Relaxed structures: R-3 CrBr3(0001) on P63/mmc MoSe2(0001)

1 cell of CrBr3(0001) on 4 of MoSe2(0001), with [11-20] along [11-20]; the film is strained by +4.7% and +4.7% in the plane and −5.1% along its normal. The learned potential PET-MAD placed the film on the substrate, for up to three pairs of terminations. DFT then relaxed up to 6 Å on each side of the interface, with the rest of the substrate held and the rest of the film rigid, and the same atoms of each slab alone.

The interface (18 Br, 6 Cr, 16 Mo and 32 Se atoms), relaxed in r2SCAN+rVV10:
72
Lattice="6.6199 0 0 -3.31 5.733 0 0 0 56" pbc="T T F"
Se 1.66 0.955 7.55
Se 4.97 0.955 7.55
Se 0.005 3.822 7.55
Se 3.315 3.822 7.55
Mo 0.003 1.91 9.204
Mo 3.313 1.91 9.204
Mo -1.652 4.777 9.204
Mo 1.658 4.777 9.204
Se 1.657 0.954 10.853
Se 4.967 0.954 10.853
Se 0.002 3.821 10.853
Se 3.312 3.821 10.853
Se 0 1.911 14.138
Se 3.31 1.911 14.138
Se -1.655 4.777 14.138
Se 1.655 4.777 14.138
Mo 1.655 0.956 15.797
Mo 4.965 0.956 15.797
Mo 0 3.822 15.797
Mo 3.31 3.822 15.797
Se 0 1.911 17.457
Se 3.31 1.911 17.457
Se -1.655 4.777 17.457
Se 1.655 4.777 17.457
Se 1.655 0.956 20.701
Se 4.965 0.956 20.701
Se 0 3.822 20.701
Se 3.31 3.822 20.701
Mo 0 1.911 22.36
Mo 3.31 1.911 22.36
Mo -1.655 4.777 22.36
Mo 1.655 4.777 22.36
Se 1.655 0.956 24.02
Se 4.965 0.956 24.02
Se 0 3.822 24.02
Se 3.31 3.822 24.02
Se 0.02 1.909 27.296
Se 3.33 1.914 27.296
Se -1.63 4.778 27.296
Se 1.677 4.779 27.295
Mo 1.676 0.957 28.953
Mo 4.983 0.956 28.953
Mo 0.026 3.82 28.952
Mo 3.333 3.826 28.952
Se 0.017 1.907 30.609
Se 3.328 1.919 30.607
Se -1.624 4.776 30.603
Se 1.679 4.78 30.611
Br 4.025 0.887 34.068
Br 1 2.965 34.064
Br -2.603 5.042 34.072
Cr 1.911 1.055 35.466
Cr 1.91 4.876 35.467
Br -0.213 0.905 36.852
Br 2.842 2.968 36.852
Br -0.208 5.024 36.852
Br 4.062 1.163 39.996
Br 0.743 2.864 39.996
Br -2.381 4.872 39.996
Cr 1.911 1.056 41.353
Cr -1.399 2.967 41.361
Br -0.23 1.158 42.718
Br 3.071 2.859 42.718
Br -0.416 4.883 42.718
Br 4.239 1.05 45.803
Br 0.752 3.074 45.803
Br -2.567 4.776 45.803
Cr -1.399 2.967 47.16
Cr 1.911 4.878 47.168
Br -0.416 1.061 48.525
Br 3.08 3.069 48.525
Br -0.239 4.77 48.525

The strained slab of R-3 CrBr3(0001) alone (18 Br and 6 Cr atoms), relaxed in r2SCAN+rVV10:
24
Lattice="6.6199 0 0 -3.31 5.733 0 0 0 28" pbc="T T F"
Br 4.021 0.892 6.779
Br 0.998 2.963 6.78
Br -2.592 5.042 6.78
Cr 1.912 1.055 8.176
Cr 1.912 4.877 8.17
Br -0.213 0.903 9.557
Br 2.842 2.972 9.558
Br -0.204 5.024 9.557
Br 4.063 1.162 12.639
Br 0.744 2.863 12.639
Br -2.38 4.872 12.639
Cr 1.912 1.055 13.996
Cr -1.398 2.966 14.004
Br -0.23 1.157 15.361
Br 3.071 2.858 15.361
Br -0.416 4.882 15.361
Br 4.24 1.05 18.446
Br 0.753 3.073 18.446
Br -2.566 4.774 18.446
Cr -1.398 2.966 19.803
Cr 1.912 4.877 19.811
Br -0.416 1.06 21.168
Br 3.08 3.068 21.168
Br -0.239 4.769 21.168
